Relaxed surfaces of SnBi2Zr3Co3 (I-4m2)

Miller indices refer to the conventional cell with roughly a = 4.4 Å, c = 18.5 Å. A slab's termination, or an adsorbate's site, needn't be the most stable one. Unless it was free, the lattice is the bulk crystal's, which may come from another functional.

A (001) slab with C added as an adsorbate (4 Bi, 1 C, 6 Co, 2 Sn and 6 Zr atoms), relaxed in RPBE with the first 11 atoms held:
19
Lattice="6.2491 0 0 0 6.2491 0 0 0 24.3761" pbc="T T F"
Co 1.562 1.562 6.569
Bi 6.077 3.293 7.647
Bi 3.296 6.081 7.647
Zr 0.179 0.174 7.999
Zr 2.946 2.95 7.999
Co 4.687 1.562 9.383
Co 1.562 4.687 9.387
Zr 3.093 0 10.938
Sn 6.212 0 10.938
Zr 0.031 3.125 10.938
Sn 3.162 3.125 10.938
Co 4.816 4.561 12.421
Co 1.438 1.768 12.662
C 6.114 3.041 13.189
Zr 1.301 4.773 13.339
Zr 3.873 2.888 13.988
Bi 3.935 6.152 14.343
Bi 0.722 2.185 15.257
Co 2.414 4.278 15.411

A (001) slab with C added as an adsorbate (4 Bi, 1 C, 6 Co, 2 Sn and 6 Zr atoms), relaxed in RPBE with the first 11 atoms held:
19
Lattice="6.2491 0 0 0 6.2491 0 0 0 24.3761" pbc="T T F"
Co 1.562 1.562 6.569
Bi 6.077 3.293 7.647
Bi 3.296 6.081 7.647
Zr 0.179 0.174 7.999
Zr 2.946 2.95 7.999
Co 4.687 1.562 9.383
Co 1.562 4.687 9.387
Zr 3.093 0 10.938
Sn 6.212 0 10.938
Zr 0.031 3.125 10.938
Sn 3.162 3.125 10.938
Co 1.575 1.551 12.488
Co 4.706 4.664 12.524
Zr 2.909 3.314 13.917
Zr 0.421 5.905 13.873
Bi 3.53 0.29 14.119
Bi 6.013 2.801 14.172
C 1.47 4.261 15.151
Co 1.842 5.758 15.937

A (001) slab (4 Bi, 6 Co, 2 Sn and 6 Zr atoms), relaxed in RPBE with the first 11 atoms held:
18
Lattice="6.2491 0 0 0 6.2491 0 0 0 24.3761" pbc="T T F"
Co 1.562 1.562 6.569
Bi 6.077 3.293 7.647
Bi 3.296 6.081 7.647
Zr 0.179 0.174 7.999
Zr 2.946 2.95 7.999
Co 4.687 1.562 9.383
Co 1.562 4.687 9.387
Zr 3.093 0 10.938
Sn 6.212 0 10.938
Zr 0.031 3.125 10.938
Sn 3.162 3.125 10.938
Co 1.566 1.559 12.49
Co 4.687 4.686 12.493
Zr 2.949 3.296 13.88
Zr 0.18 6.075 13.871
Bi 3.298 0.165 14.228
Bi 6.081 2.956 14.226
Co 1.561 4.689 15.3

A (001) slab with CH3 added as an adsorbate (4 Bi, 1 C, 6 Co, 3 H, 2 Sn and 6 Zr atoms), relaxed in RPBE with the first 11 atoms held:
22
Lattice="6.2491 0 0 0 6.2491 0 0 0 24.3761" pbc="T T F"
Co 1.562 1.562 6.569
Bi 6.077 3.293 7.647
Bi 3.296 6.081 7.647
Zr 0.179 0.174 7.999
Zr 2.946 2.95 7.999
Co 4.687 1.562 9.383
Co 1.562 4.687 9.387
Zr 3.093 0 10.938
Sn 6.212 0 10.938
Zr 0.031 3.125 10.938
Sn 3.162 3.125 10.938
Co 1.549 1.568 12.504
Co 4.702 4.679 12.503
Zr 2.998 3.26 13.923
Zr 0.143 6.122 13.916
Bi 3.232 0.103 14.174
Bi 6.103 2.979 14.15
Co 1.584 4.657 15.428
C 1.033 3.998 17.161
H 0.776 2.942 17.32
H 0.191 4.623 17.51
H 1.935 4.246 17.758

A (001) slab with CH3 added as an adsorbate (4 Bi, 1 C, 6 Co, 3 H, 2 Sn and 6 Zr atoms), relaxed in RPBE with the first 11 atoms held:
22
Lattice="6.2491 0 0 0 6.2491 0 0 0 24.3761" pbc="T T F"
Co 1.562 1.562 6.569
Bi 6.077 3.293 7.647
Bi 3.296 6.081 7.647
Zr 0.179 0.174 7.999
Zr 2.946 2.95 7.999
Co 4.687 1.562 9.383
Co 1.562 4.687 9.387
Zr 3.093 0 10.938
Sn 6.212 0 10.938
Zr 0.031 3.125 10.938
Sn 3.162 3.125 10.938
Co 1.541 1.54 12.496
Co 4.709 4.703 12.495
Zr 0.066 6.187 13.901
Zr 3.068 3.171 14.023
Bi 3.197 0.062 14.123
Bi 6.175 3.052 14.126
Co 1.723 4.533 15.352
H 3.571 2.618 16.383
C 2.791 3.373 16.649
H 2.064 2.808 17.256
H 3.314 4.08 17.316
